Relaxed structures from a DFT study of an O vacancy near the interface of amorphous SiO2 on amorphous InGaZnO4

They can include metastable forms and reference structures, such as a clean host or a free molecule. Learned potentials proposed many of the starting structures, and made any amorphous part.

A reaction's end (Ga20HIn20O149Si35Zn20, net moment 1 μB), relaxed in r2SCAN:
245
Lattice="11 0 0 0 11 0 0 0 26.3236" pbc="T T T"
O 6.871 4.504 0.044
O 4.736 10.247 0.021
Si 9.278 10.019 0.097
O 7.585 9.916 0.158
O 9.719 0.505 0.364
O 6.685 1.849 0.399
O 4.608 3.721 0.518
O 1.507 7.454 0.516
Zn 8.81 2.101 0.618
Zn 0.403 5.761 0.603
Ga 6.255 0.112 0.722
O 2.162 2.474 0.738
O 2.093 10.405 0.812
In 5.356 5.766 0.89
O 9.493 6.039 0.954
O 6.556 7.465 1.151
O 9.952 9.021 1.212
In 8.55 7.554 1.888
Ga 0.899 8.685 1.912
Zn 2.981 3.855 1.98
In 1.899 0.974 2.206
O 9.034 3.202 2.179
O 1.041 4.708 2.196
O 6.046 10.749 2.487
O 4.293 5.371 2.665
Zn 4.627 9.336 2.722
O 2.715 8.425 2.829
Ga 10.677 3.582 2.868
O 10.963 7.439 3.087
O 0.733 10.213 3.141
O 5.992 2.824 3.16
O 0.431 1.98 3.312
O 3.511 10.901 3.328
O 3.126 2.514 3.447
Zn 7.85 2.473 3.485
Zn 3.664 6.959 3.744
O 8.142 8.527 3.676
Ga 5.558 4.498 3.777
O 7.019 5.617 3.909
Zn 0.799 5.878 3.917
Zn 7.402 10.275 3.872
In 5.028 1.185 4.009
O 8.552 0.812 4.241
Ga 2.248 9.808 4.15
O 5.13 8.185 4.279
O 10.358 4.498 4.506
In 10.64 0.591 4.666
In 9.956 8.158 4.772
O 2.42 6.112 4.938
Zn 6.83 7.388 4.894
Ga 2.558 2.197 5.183
O 6.155 10.868 5.28
O 1.748 0.547 5.397
O 4.772 4.572 5.444
In 8.402 4.93 5.381
O 7.294 3.14 5.569
O 2.662 8.996 5.712
O 10.572 9.816 5.757
O 4.261 1.877 5.915
O 8.597 6.947 5.854
Zn 5.026 9.298 5.983
O 0.197 6.989 6.094
O 10.114 1.846 6.319
O 1.87 3.55 6.286
Zn 10.87 3.641 6.345
Ga 3.167 4.973 6.292
In 7.931 1.234 6.365
Ga 1.897 7.516 6.518
Ga 5.647 3.507 6.733
O 6.227 7.941 6.954
O 9.454 4.768 7.289
In 2.006 10.48 7.257
O 3.029 6.386 7.447
Ga 10.012 6.617 7.503
O 8.189 10.501 7.475
O 6.142 1.828 7.609
O 6.605 4.915 7.645
Zn 10.056 9.806 7.633
O 4.252 10.143 7.584
Ga 4.511 0.966 7.665
O 4.012 3.897 7.895
Ga 7.527 8.833 7.897
O 2.746 1.263 8.2
O 1.571 8.614 8.172
O 9.222 8.111 8.287
Zn 10.36 1.651 8.358
Ga 2.391 3.034 8.44
Zn 5.682 6.609 8.372
O 8.495 2.233 8.458
O 0.32 10.985 8.469
Ga 7.975 4.045 8.599
O 0.555 3.248 8.752
O 0.379 6.151 8.768
Ga 6.825 1.488 9.408
In 2.294 6.972 9.403
O 4.362 7.641 9.487
O 6.86 9.113 9.608
O 5.038 0.729 9.692
Ga 10.79 4.682 9.669
Zn 4.834 4.106 9.832
In 4.774 9.622 9.756
O 6.626 3.323 9.917
O 8.956 4.921 9.927
Zn 0.933 9.673 9.994
O 3.122 3.052 10.238
O 6.316 6.145 10.414
O 3.504 5.569 10.576
O 2.853 10.141 10.75
O 7.681 0.729 10.851
In 8.38 9.674 10.896
O 10.332 10.365 10.889
In 3.157 1.148 10.981
O 1.398 8.03 11.088
Ga 7.956 5.887 11.215
O 0.546 5.009 11.329
Ga 4.802 6.753 11.304
O 9.786 2.548 11.428
Zn 2.369 4.29 11.527
O 9 7.335 11.676
In 7.751 2.695 11.798
Ga 10.594 0.931 11.859
O 1.292 1.631 11.978
O 4.794 8.534 12.015
O 5.724 2.554 12.345
In 0.159 6.961 12.37
Zn 10.565 3.893 12.616
O 7.646 4.679 12.579
In 2.722 8.97 12.726
O 7.612 9.521 12.824
O 3.623 1.149 13.062
O 4.609 5.754 13.058
O 2.224 6.902 13.383
O 9.953 0.103 13.458
Si 5.131 1.575 13.53
O 2.488 4.202 13.456
Ga 5.796 9.231 13.498
O 5.956 0.173 13.64
Zn 8.547 7.948 13.56
Zn 7.935 0.251 13.732
O 10.273 5.559 13.666
O 10.432 8.444 13.759
O 1.398 10.199 13.771
In 6 4.257 13.899
Si 3.157 5.658 13.877
In 1.915 2.075 13.994
O 8.227 2.152 14.003
O 10.868 2.747 14.14
Si 10.87 9.943 14.201
O 6.683 7.798 14.396
O 4.13 9.23 14.479
O 5.13 2.568 14.78
Si 9.471 2.616 14.966
Si 9.785 5.51 15.208
O 8.689 6.708 15.435
O 9.083 4.093 15.518
O 6.387 5.351 15.534
O 3.481 5.676 15.462
Si 7.034 6.782 15.627
O 10.444 10.136 15.781
O 2.049 2.022 15.983
Si 4.106 9.709 16.044
O 9.724 1.652 16.229
O 0.059 5.707 16.166
O 5.436 10.605 16.259
O 2.78 10.53 16.418
O 7.948 10.808 16.494
Si 9.541 0.121 16.7
O 4.463 3.76 17.041
Si 3.659 5.136 16.983
O 6.68 7.459 17.049
Si 2.488 0.982 17.103
O 4.241 8.485 17.074
Si 6.546 0.206 17.248
O 6.35 1.806 17.414
O 2.164 4.934 17.588
Si 0.665 5.53 17.639
O 3.822 1.401 17.929
Si 4.975 2.527 17.918
O 4.493 6.139 17.946
Si 5.279 7.538 17.868
O 1.357 0.815 18.243
O 0.706 7.021 18.281
O 9.893 10.997 18.265
O 10.724 4.582 18.56
O 6.474 10.552 18.729
Si 0.045 0.734 19.147
O 5.721 8.11 19.328
O 5.244 3.049 19.433
O 10.53 2.186 19.62
O 2.679 8.227 19.609
Si 1.31 7.369 19.724
Si 5.894 9.627 19.912
Si 10.652 3.755 19.965
O 4.399 10.028 20.42
O 2.886 3.626 20.521
O 1.681 6.015 20.509
O 0.31 10.898 20.49
O 0.26 8.258 20.579
Si 4.499 3.723 20.681
O 9.286 4.196 20.779
O 4.885 5.3 20.804
Si 3.381 8.882 20.922
Si 1.604 4.486 21.051
O 6.8 9.76 21.237
Si 0.637 9.616 21.392
O 4.085 7.702 21.79
O 2.208 9.573 21.796
O 4.936 2.962 22.039
Si 4.891 6.329 22.046
H 1.835 1.621 22.274
Si 8.856 3.931 22.314
O 6.438 6.697 22.339
O 7.54 3.016 22.448
O 1.753 4.66 22.669
O 8.795 7.96 22.848
O 10.805 9.675 22.753
Si 6.771 10.325 22.774
O 6.108 0.801 22.879
Si 6.122 2.406 22.973
O 10.169 3.32 23.035
O 8.552 5.337 23.139
O 8.343 10.546 23.147
Si 7.761 6.788 23.228
O 4.235 5.522 23.314
Si 9.398 9.364 23.435
O 6.073 9.286 23.776
Si 2.779 5.018 23.861
O 5.823 2.891 24.495
Si 10.537 3.348 24.624
O 2.244 6.319 24.694
O 2.878 3.659 24.76
O 7.438 6.854 24.825
O 0.688 2.249 24.886
O 9.656 9.281 25.021
O 2.979 0.888 25.125
O 2.784 9.05 25.065
O 10.881 4.836 25.215
O 9.078 3.105 25.328
Si 2.216 2.322 25.442
In 8.668 5.219 25.611
In 6.107 8.427 25.615
Si 2.685 7.532 25.681
Si 3.126 10.434 25.887
Si 5.937 3.18 26.083
O 4.243 7.218 26.134

A reaction's end (Ga20HIn20O149Si35Zn20, net moment 1 μB), relaxed in r2SCAN:
245
Lattice="11 0 0 0 11 0 0 0 26.3236" pbc="T T T"
O 6.88 4.538 0.017
O 7.61 9.972 0.145
Si 9.3 10.047 0.091
O 9.768 0.537 0.291
O 6.727 1.887 0.381
O 4.624 3.743 0.527
O 1.518 7.501 0.522
Zn 8.853 2.124 0.578
Zn 0.453 5.784 0.604
Ga 6.279 0.157 0.731
O 2.138 2.518 0.721
O 2.158 10.475 0.809
In 5.397 5.801 0.953
O 9.557 6.048 0.972
O 6.659 7.458 1.137
O 9.968 9.055 1.207
Zn 2.976 3.892 1.997
In 8.631 7.551 1.961
Ga 0.881 8.696 1.955
O 9.046 3.227 2.135
In 1.912 1.008 2.215
O 1.054 4.74 2.198
O 6.048 10.774 2.483
O 4.283 5.389 2.68
Zn 4.619 9.365 2.742
O 2.669 8.446 2.849
Ga 10.678 3.61 2.858
O 5.998 2.852 3.146
O 10.903 7.459 3.103
O 0.727 10.251 3.134
O 0.431 2.009 3.307
O 3.516 10.918 3.344
O 3.13 2.532 3.439
Zn 7.859 2.495 3.453
Zn 3.643 6.982 3.747
O 8.14 8.546 3.719
Ga 5.56 4.517 3.793
O 7.021 5.642 3.908
Zn 0.773 5.904 3.939
Zn 7.399 10.295 3.875
In 5.038 1.213 4.01
O 8.551 0.837 4.221
Ga 2.234 9.846 4.166
O 5.115 8.2 4.265
O 10.347 4.517 4.5
In 10.634 0.614 4.662
In 9.94 8.186 4.832
O 2.403 6.134 4.944
Zn 6.815 7.399 4.903
Ga 2.557 2.219 5.179
O 6.151 10.888 5.282
O 1.748 0.569 5.391
In 8.393 4.941 5.394
O 4.766 4.594 5.454
O 7.274 3.153 5.575
O 2.657 9.014 5.719
O 10.616 9.843 5.782
O 4.26 1.902 5.918
O 8.59 6.955 5.905
Zn 5.011 9.312 5.968
O 0.191 6.996 6.119
O 10.1 1.861 6.316
O 1.862 3.563 6.285
Zn 10.864 3.653 6.334
Ga 3.155 4.986 6.291
In 7.914 1.239 6.354
Ga 1.894 7.531 6.523
Ga 5.635 3.51 6.735
O 6.201 7.936 6.93
O 9.45 4.764 7.31
In 1.985 10.495 7.253
O 3.025 6.396 7.451
Ga 9.995 6.625 7.523
O 8.177 10.494 7.452
O 6.136 1.829 7.622
Zn 10.041 9.83 7.648
O 4.246 10.15 7.58
Ga 4.506 0.971 7.656
O 6.594 4.911 7.665
O 4.004 3.907 7.905
Ga 7.516 8.821 7.862
O 2.749 1.265 8.21
O 1.578 8.623 8.19
Zn 10.359 1.663 8.345
Zn 5.656 6.6 8.347
O 9.213 8.13 8.317
O 0.317 0 8.481
O 8.488 2.216 8.47
Ga 2.393 3.036 8.451
Ga 7.973 4.031 8.597
O 0.559 3.245 8.764
O 0.357 6.163 8.798
Ga 6.826 1.466 9.417
In 2.289 6.957 9.405
O 4.36 7.624 9.493
O 6.835 9.098 9.572
O 5.041 0.717 9.706
Ga 10.782 4.672 9.669
In 4.758 9.614 9.716
Zn 4.838 4.111 9.823
O 6.624 3.304 9.932
O 8.947 4.877 9.954
Zn 0.942 9.647 9.973
O 3.133 3.041 10.251
O 6.304 6.117 10.43
O 3.492 5.562 10.592
In 8.384 9.626 10.825
O 2.853 10.121 10.751
O 7.689 0.708 10.876
O 10.336 10.314 10.88
In 3.171 1.129 10.97
O 1.398 8.008 11.099
Ga 7.944 5.862 11.217
O 0.544 4.977 11.337
Ga 4.794 6.743 11.299
O 9.79 2.515 11.437
Zn 2.371 4.271 11.529
O 9.003 7.302 11.659
Ga 10.598 0.891 11.819
In 7.755 2.711 11.774
O 1.293 1.596 11.975
O 4.772 8.501 12.041
In 0.144 6.919 12.345
O 5.741 2.53 12.375
Zn 10.589 3.838 12.617
O 7.636 4.67 12.603
In 2.707 8.938 12.705
O 7.578 9.484 12.752
O 3.629 1.127 13.068
O 4.593 5.731 13.081
O 9.955 0.072 13.43
O 2.198 6.874 13.401
Zn 7.93 0.247 13.543
Si 5.135 1.548 13.549
O 2.475 4.175 13.47
Zn 8.532 7.944 13.513
Ga 5.785 9.209 13.493
O 5.956 0.141 13.662
O 10.248 5.507 13.653
O 10.416 8.401 13.736
O 1.396 10.158 13.784
In 5.981 4.235 13.894
Si 3.138 5.636 13.88
In 1.917 2.041 13.977
O 8.23 2.114 13.999
O 10.875 2.708 14.169
Si 10.858 9.901 14.165
O 6.716 7.8 14.41
O 4.122 9.201 14.505
O 5.129 2.538 14.804
Si 9.467 2.557 14.967
Si 9.766 5.453 15.186
O 6.361 5.344 15.536
O 3.443 5.668 15.479
O 8.694 6.651 15.472
O 9.089 4.034 15.55
Si 7.043 6.76 15.626
O 10.413 10.07 15.744
O 2.084 2.013 15.975
O 0.07 5.645 16.127
Si 4.092 9.687 16.057
O 9.706 1.587 16.244
O 5.4 10.61 16.281
O 2.766 10.503 16.471
O 7.924 10.745 16.537
Si 9.516 0.041 16.664
O 4.445 3.747 17.048
Si 3.667 5.134 16.983
Si 2.502 0.981 17.1
O 6.69 7.441 17.054
O 4.242 8.473 17.109
Si 6.529 0.183 17.254
O 6.359 1.79 17.422
O 2.172 4.963 17.638
Si 0.677 5.54 17.586
Si 4.984 2.516 17.906
Si 5.295 7.52 17.871
O 3.821 1.402 17.96
O 4.51 6.118 17.959
O 1.349 0.878 18.244
O 0.624 7.026 18.238
O 9.931 10.851 18.221
O 10.731 4.571 18.536
O 6.438 10.546 18.744
Si 0.021 0.665 19.08
O 5.735 8.077 19.341
O 5.281 3.067 19.418
O 10.335 2.104 19.471
O 2.643 8.09 19.641
Si 10.33 3.647 19.745
Si 1.195 7.39 19.687
Si 5.872 9.603 19.914
O 4.353 9.962 20.386
O 2.934 3.705 20.477
O 1.358 5.964 20.467
O 0.19 8.338 20.512
O 0.318 10.968 20.49
Si 4.574 3.739 20.675
O 9.178 4.165 20.717
H 0.563 3.675 20.837
O 4.92 5.315 20.841
Si 3.352 8.822 20.918
Si 1.792 4.602 21.129
O 6.76 9.768 21.243
Si 0.613 9.66 21.376
O 4.045 7.661 21.816
O 2.18 9.545 21.758
O 4.942 2.956 22.029
Si 4.95 6.354 22.084
Si 8.826 3.942 22.314
O 6.481 6.777 22.302
O 7.537 2.999 22.453
O 1.896 4.777 22.696
O 10.803 9.731 22.739
O 8.838 7.992 22.813
Si 6.764 10.323 22.785
O 6.087 0.796 22.893
Si 6.114 2.397 22.998
O 10.198 3.39 22.963
O 8.557 5.375 23.032
O 8.341 10.569 23.122
Si 7.801 6.829 23.208
O 4.356 5.541 23.376
Si 9.402 9.398 23.433
O 6.105 9.262 23.781
Si 2.901 5.076 23.952
O 5.815 2.91 24.496
Si 10.566 3.415 24.577
O 2.332 6.371 24.732
O 0.731 2.321 24.796
O 2.932 3.687 24.768
O 7.495 6.865 24.797
O 9.66 9.293 25.009
O 2.998 0.935 25.092
O 2.82 9.096 25.071
O 10.912 4.899 25.16
O 9.109 3.152 25.269
Si 2.231 2.354 25.439
In 8.691 5.257 25.66
Si 2.731 7.599 25.735
In 6.161 8.455 25.657
Si 3.17 10.492 25.88
Si 5.949 3.21 26.094
O 4.28 7.282 26.202
O 4.786 10.314 26.291

A reaction's end (Ga20HIn20O149Si35Zn20, net moment 1 μB), relaxed in r2SCAN:
245
Lattice="11 0 0 0 11 0 0 0 26.3236" pbc="T T T"
O 6.875 4.504 0.044
O 4.732 10.243 0.03
Si 9.278 10.021 0.091
O 7.585 9.919 0.157
O 9.721 0.507 0.356
O 6.683 1.849 0.398
O 4.609 3.725 0.522
O 1.51 7.448 0.52
Zn 8.81 2.102 0.614
Zn 0.407 5.756 0.6
Ga 6.254 0.112 0.722
O 2.16 2.466 0.733
O 2.086 10.395 0.813
In 5.367 5.768 0.899
O 9.497 6.038 0.947
O 6.569 7.464 1.152
O 9.956 9.024 1.206
In 8.563 7.554 1.889
Ga 0.902 8.688 1.908
Zn 2.984 3.851 1.974
In 1.897 0.97 2.206
O 9.036 3.2 2.178
O 1.043 4.705 2.194
O 6.047 10.75 2.488
O 4.295 5.371 2.667
Zn 4.627 9.336 2.72
O 2.714 8.425 2.831
Ga 10.678 3.581 2.867
O 10.959 7.439 3.082
O 0.732 10.213 3.143
O 5.993 2.823 3.16
O 0.432 1.979 3.312
O 3.51 10.901 3.326
O 3.127 2.514 3.444
Zn 7.851 2.473 3.483
Zn 3.664 6.959 3.745
O 8.146 8.528 3.675
Ga 5.559 4.497 3.779
O 7.019 5.617 3.907
Zn 0.8 5.879 3.912
Zn 7.402 10.275 3.872
In 5.028 1.185 4.008
O 8.552 0.813 4.241
Ga 2.248 9.808 4.151
O 5.131 8.186 4.277
O 10.359 4.499 4.504
In 10.641 0.591 4.667
In 9.958 8.159 4.772
O 2.419 6.113 4.936
Zn 6.831 7.389 4.89
Ga 2.558 2.198 5.181
O 6.155 10.868 5.28
O 1.749 0.548 5.397
O 4.771 4.573 5.444
In 8.403 4.931 5.38
O 7.293 3.142 5.569
O 2.664 8.996 5.712
O 10.575 9.816 5.758
O 4.26 1.877 5.914
O 8.596 6.948 5.852
Zn 5.026 9.298 5.982
O 0.197 6.989 6.094
O 10.114 1.847 6.319
O 1.869 3.55 6.284
Zn 10.871 3.642 6.344
Ga 3.166 4.974 6.292
In 7.931 1.235 6.365
Ga 1.896 7.517 6.518
Ga 5.647 3.509 6.734
O 6.227 7.942 6.954
O 9.454 4.769 7.288
In 2.006 10.482 7.257
O 3.028 6.387 7.446
Ga 10.012 6.618 7.502
O 8.19 10.502 7.474
O 6.142 1.829 7.609
O 6.605 4.917 7.645
Zn 10.056 9.806 7.634
O 4.252 10.145 7.584
Ga 4.51 0.967 7.664
O 4.011 3.897 7.894
Ga 7.527 8.835 7.895
O 2.746 1.264 8.201
O 1.57 8.615 8.171
O 9.221 8.112 8.286
Zn 10.36 1.652 8.357
Ga 2.39 3.035 8.44
Zn 5.682 6.611 8.371
O 8.495 2.234 8.457
O 0.321 10.986 8.469
Ga 7.975 4.046 8.599
O 0.555 3.249 8.752
O 0.379 6.152 8.767
Ga 6.824 1.49 9.408
In 2.293 6.974 9.403
O 4.361 7.643 9.486
O 6.859 9.115 9.607
O 5.038 0.731 9.692
Ga 10.79 4.683 9.669
Zn 4.833 4.108 9.832
In 4.774 9.624 9.756
O 6.625 3.324 9.916
O 8.955 4.923 9.926
Zn 0.932 9.675 9.994
O 3.121 3.054 10.238
O 6.315 6.147 10.414
O 3.503 5.571 10.575
O 2.852 10.143 10.75
O 7.68 0.731 10.851
In 8.379 9.675 10.894
O 10.331 10.367 10.888
In 3.157 1.15 10.979
O 1.397 8.031 11.087
Ga 7.956 5.889 11.214
O 0.544 5.011 11.33
Ga 4.801 6.755 11.303
O 9.785 2.551 11.428
Zn 2.367 4.292 11.525
O 8.999 7.338 11.675
In 7.75 2.698 11.797
Ga 10.592 0.934 11.858
O 1.291 1.632 11.976
O 4.793 8.536 12.015
O 5.724 2.557 12.344
In 0.158 6.963 12.37
Zn 10.562 3.896 12.617
O 7.646 4.682 12.578
In 2.721 8.973 12.726
O 7.61 9.523 12.823
O 3.622 1.152 13.06
O 4.608 5.757 13.058
O 2.223 6.905 13.383
O 9.951 0.105 13.457
Si 5.131 1.578 13.529
O 2.486 4.205 13.454
Ga 5.795 9.234 13.498
O 5.956 0.176 13.639
Zn 8.545 7.95 13.56
Zn 7.934 0.255 13.726
O 10.271 5.562 13.667
O 10.43 8.446 13.759
O 1.396 10.201 13.771
In 6 4.261 13.899
Si 3.156 5.66 13.877
In 1.913 2.078 13.99
O 8.225 2.155 14.002
O 10.866 2.749 14.14
Si 10.868 9.945 14.201
O 6.683 7.802 14.396
O 4.129 9.233 14.479
O 5.13 2.571 14.78
Si 9.469 2.618 14.966
Si 9.784 5.513 15.209
O 8.687 6.711 15.438
O 9.083 4.095 15.519
O 6.385 5.355 15.535
O 3.478 5.678 15.462
Si 7.032 6.786 15.629
O 10.44 10.139 15.78
O 2.054 2.031 15.977
Si 4.104 9.714 16.044
O 9.721 1.653 16.23
O 0.058 5.71 16.167
O 5.435 10.609 16.259
O 2.778 10.536 16.414
O 7.946 10.809 16.503
Si 9.539 0.123 16.702
O 4.465 3.765 17.041
Si 3.658 5.139 16.982
Si 2.488 0.989 17.097
O 6.676 7.464 17.05
O 4.237 8.491 17.077
Si 6.543 0.209 17.252
O 6.35 1.809 17.417
O 2.163 4.935 17.589
Si 0.665 5.532 17.64
O 3.821 1.405 17.926
Si 4.974 2.531 17.918
O 4.489 6.144 17.945
Si 5.275 7.543 17.869
O 1.353 0.828 18.233
O 9.896 -0.001 18.267
O 0.707 7.022 18.283
O 10.722 4.585 18.56
O 6.463 10.556 18.733
Si 0.047 0.741 19.144
O 5.716 8.113 19.33
O 5.236 3.05 19.435
O 10.526 2.191 19.619
O 2.675 8.227 19.616
Si 1.304 7.373 19.728
Si 5.886 9.631 19.917
Si 10.647 3.759 19.965
O 4.391 10.028 20.429
O 2.874 3.621 20.524
O 1.671 6.021 20.521
O 0.328 10.911 20.487
O 0.251 8.27 20.571
Si 4.489 3.723 20.681
O 9.279 4.2 20.776
O 4.868 5.302 20.8
Si 3.374 8.881 20.931
Si 1.599 4.489 21.055
O 6.793 9.765 21.241
Si 0.632 9.625 21.389
O 4.079 7.701 21.798
O 2.2 9.568 21.806
O 4.931 2.969 22.04
Si 4.885 6.327 22.046
Si 8.852 3.935 22.311
O 6.433 6.693 22.333
O 7.535 3.02 22.449
O 1.76 4.648 22.674
O 10.786 9.696 22.741
O 8.769 7.977 22.835
Si 6.759 10.331 22.779
O 6.095 0.807 22.878
Si 6.117 2.41 22.973
O 10.166 3.324 23.03
O 8.55 5.343 23.135
Si 7.753 6.792 23.223
H 0.158 6.851 23.245
O 8.329 10.557 23.157
O 4.24 5.515 23.316
Si 9.385 9.373 23.43
O 6.06 9.291 23.781
Si 2.79 5.001 23.866
O 5.821 2.895 24.495
Si 10.538 3.344 24.618
O 2.263 6.292 24.719
O 2.89 3.637 24.755
O 7.435 6.855 24.82
O 0.69 2.244 24.871
O 9.652 9.28 25.015
O 2.973 0.872 25.123
O 2.787 9.037 25.067
O 10.887 4.829 25.215
O 9.078 3.104 25.323
Si 2.215 2.309 25.438
In 8.67 5.221 25.604
In 6.111 8.427 25.618
Si 2.693 7.521 25.691
Si 3.123 10.422 25.889
Si 5.936 3.182 26.084
O 4.252 7.218 26.146

A reaction's end (Ga20HIn20O149Si35Zn20, net moment 1 μB), relaxed in r2SCAN:
245
Lattice="11 0 0 0 11 0 0 0 26.3236" pbc="T T T"
O 6.871 4.5 0.026
Si 9.286 10.014 0.078
O 7.594 9.923 0.153
O 9.739 0.504 0.304
O 6.705 1.855 0.426
O 4.617 3.721 0.549
O 1.507 7.483 0.545
Zn 8.833 2.099 0.587
Zn 0.42 5.767 0.564
Ga 6.266 0.115 0.722
O 2.145 2.495 0.726
O 2.128 10.435 0.821
In 5.38 5.77 0.906
O 9.515 6.033 0.936
O 6.626 7.437 1.123
O 9.962 9.039 1.212
In 8.601 7.544 1.906
Ga 0.884 8.696 1.932
Zn 2.982 3.869 1.973
In 1.906 0.994 2.205
O 9.046 3.194 2.157
O 1.041 4.725 2.183
O 6.038 10.746 2.486
O 4.295 5.386 2.67
Zn 4.606 9.352 2.733
Ga 10.68 3.594 2.854
O 2.696 8.44 2.851
O 10.925 7.447 3.092
O 0.726 10.231 3.141
O 5.993 2.831 3.162
O 0.438 1.996 3.315
O 3.506 10.915 3.345
O 3.129 2.528 3.442
Zn 7.853 2.476 3.459
Zn 3.654 6.969 3.748
O 8.139 8.529 3.679
Ga 5.553 4.503 3.783
O 7.016 5.62 3.907
Zn 0.788 5.888 3.909
Zn 7.398 10.277 3.866
In 5.032 1.194 4.012
O 8.547 0.819 4.228
Ga 2.235 9.831 4.165
O 5.123 8.193 4.279
O 10.349 4.506 4.494
In 10.634 0.603 4.661
In 9.941 8.168 4.795
O 2.406 6.118 4.934
Zn 6.823 7.39 4.889
Ga 2.554 2.204 5.177
O 6.158 10.874 5.28
O 1.742 0.555 5.399
O 4.764 4.58 5.447
In 8.395 4.93 5.383
O 7.282 3.145 5.572
O 2.65 9.003 5.719
O 10.571 9.829 5.761
O 4.256 1.884 5.915
O 8.583 6.947 5.86
Zn 5.024 9.303 5.984
O 0.187 6.995 6.101
O 10.104 1.854 6.314
O 1.862 3.554 6.279
Zn 10.865 3.647 6.335
Ga 3.155 4.978 6.289
In 7.921 1.237 6.359
Ga 1.886 7.522 6.522
Ga 5.638 3.511 6.735
O 6.22 7.944 6.954
O 9.451 4.769 7.288
In 1.999 10.485 7.262
O 3.016 6.389 7.445
Ga 10.005 6.617 7.51
O 8.18 10.504 7.47
O 6.135 1.831 7.611
O 6.599 4.916 7.649
Zn 10.047 9.816 7.638
O 4.247 10.146 7.583
Ga 4.505 0.968 7.667
O 4.003 3.901 7.896
Ga 7.521 8.836 7.896
O 2.741 1.266 8.201
O 1.564 8.618 8.18
O 9.217 8.117 8.286
Zn 10.355 1.658 8.353
Ga 2.387 3.036 8.445
Zn 5.679 6.609 8.371
O 8.489 2.233 8.455
O 0.314 10.993 8.471
Ga 7.968 4.043 8.601
O 0.552 3.251 8.753
O 0.372 6.154 8.774
Ga 6.82 1.486 9.406
In 2.29 6.971 9.405
O 4.358 7.638 9.483
O 6.855 9.111 9.608
O 5.033 0.727 9.693
Ga 10.785 4.682 9.671
Zn 4.83 4.105 9.834
In 4.769 9.619 9.755
O 6.621 3.319 9.92
O 8.95 4.921 9.925
Zn 0.928 9.669 9.995
O 3.119 3.05 10.242
O 6.31 6.138 10.417
O 3.496 5.568 10.578
O 2.848 10.138 10.749
O 7.675 0.724 10.848
In 8.374 9.671 10.898
O 10.327 10.359 10.887
In 3.153 1.146 10.983
O 1.395 8.026 11.092
Ga 7.95 5.88 11.217
O 0.539 5.006 11.332
Ga 4.797 6.748 11.304
O 9.778 2.544 11.425
Zn 2.363 4.287 11.53
O 8.993 7.328 11.679
In 7.744 2.685 11.801
Ga 10.587 0.928 11.855
O 1.286 1.627 11.976
O 4.792 8.53 12.007
O 5.717 2.55 12.349
In 0.155 6.956 12.372
Zn 10.553 3.891 12.614
O 7.645 4.67 12.581
In 2.717 8.965 12.724
O 7.61 9.517 12.828
O 3.616 1.145 13.065
O 4.605 5.748 13.059
O 2.221 6.896 13.389
O 9.944 0.1 13.453
Si 5.124 1.57 13.534
O 2.485 4.195 13.459
Ga 5.795 9.224 13.489
O 5.951 0.168 13.639
Zn 8.54 7.939 13.562
O 10.271 5.555 13.672
Zn 7.928 0.244 13.752
O 10.425 8.439 13.757
O 1.388 10.195 13.764
In 5.995 4.25 13.9
Si 3.155 5.651 13.881
In 1.905 2.069 13.993
O 8.22 2.149 14.008
O 10.86 2.747 14.137
Si 10.861 9.939 14.196
O 6.674 7.794 14.401
O 4.133 9.22 14.466
O 5.125 2.561 14.786
Si 9.467 2.615 14.967
Si 9.777 5.508 15.211
O 8.679 6.705 15.433
O 9.08 4.09 15.525
O 6.38 5.342 15.535
O 3.482 5.664 15.465
Si 7.025 6.775 15.629
O 10.424 10.132 15.773
O 2.007 1.99 15.984
Si 4.106 9.696 16.03
O 9.727 1.652 16.232
O 0.04 5.714 16.18
O 5.42 10.611 16.261
O 2.768 10.5 16.383
O 7.926 10.835 16.466
Si 9.523 0.12 16.689
Si 3.649 5.124 16.988
Si 2.462 0.938 17.086
O 4.449 3.747 17.06
O 6.677 7.441 17.059
O 4.247 8.472 17.058
Si 6.532 0.211 17.25
O 6.316 1.803 17.463
O 2.147 4.913 17.572
Si 0.67 5.553 17.643
O 3.786 1.371 17.917
Si 4.924 2.508 17.949
Si 5.272 7.529 17.87
O 4.475 6.135 17.953
O 1.342 0.711 18.225
O 0.75 7.054 18.257
O 9.855 10.978 18.256
O 10.71 4.645 18.598
O 6.499 10.527 18.718
Si 0.033 0.683 19.13
O 5.709 8.107 19.33
O 5.121 3.012 19.48
O 10.567 2.168 19.552
O 2.708 8.334 19.572
Si 1.397 7.393 19.685
Si 10.586 3.73 19.932
Si 5.92 9.62 19.914
O 1.917 6.024 20.356
O 4.446 10.059 20.451
O 0.263 10.852 20.482
O 2.765 3.593 20.628
O 0.333 8.198 20.61
Si 4.386 3.685 20.738
O 9.168 4.017 20.71
O 4.804 5.257 20.848
Si 3.401 8.926 20.922
Si 1.563 4.626 21.102
O 6.841 9.743 21.23
H 0.029 5.148 21.3
Si 0.65 9.591 21.395
O 4.069 7.708 21.771
O 2.225 9.615 21.793
Si 4.88 6.337 22.043
O 4.871 2.927 22.085
Si 8.806 3.877 22.282
O 6.439 6.706 22.267
O 7.49 2.979 22.486
O 1.809 4.781 22.706
O 8.797 7.943 22.82
O 10.816 9.641 22.756
Si 6.783 10.302 22.771
O 6.088 0.762 22.884
Si 6.072 2.366 22.997
O 10.151 3.31 22.993
O 8.536 5.317 23.046
Si 7.755 6.766 23.169
O 8.352 10.53 23.154
O 4.287 5.582 23.377
Si 9.401 9.336 23.427
O 6.09 9.247 23.762
Si 2.832 5.059 23.91
O 5.785 2.837 24.526
Si 10.538 3.37 24.58
O 0.706 2.288 24.839
O 2.909 3.675 24.767
O 2.283 6.322 24.783
O 7.431 6.816 24.769
O 9.646 9.236 25.017
O 2.983 0.908 25.116
O 2.796 9.065 25.082
O 10.871 4.864 25.164
O 9.089 3.119 25.304
Si 2.222 2.342 25.431
In 8.665 5.229 25.596
In 6.144 8.416 25.611
Si 2.708 7.564 25.735
Si 3.146 10.46 25.885
Si 5.936 3.17 26.101
O 4.263 7.263 26.204
O 4.758 10.272 26.32
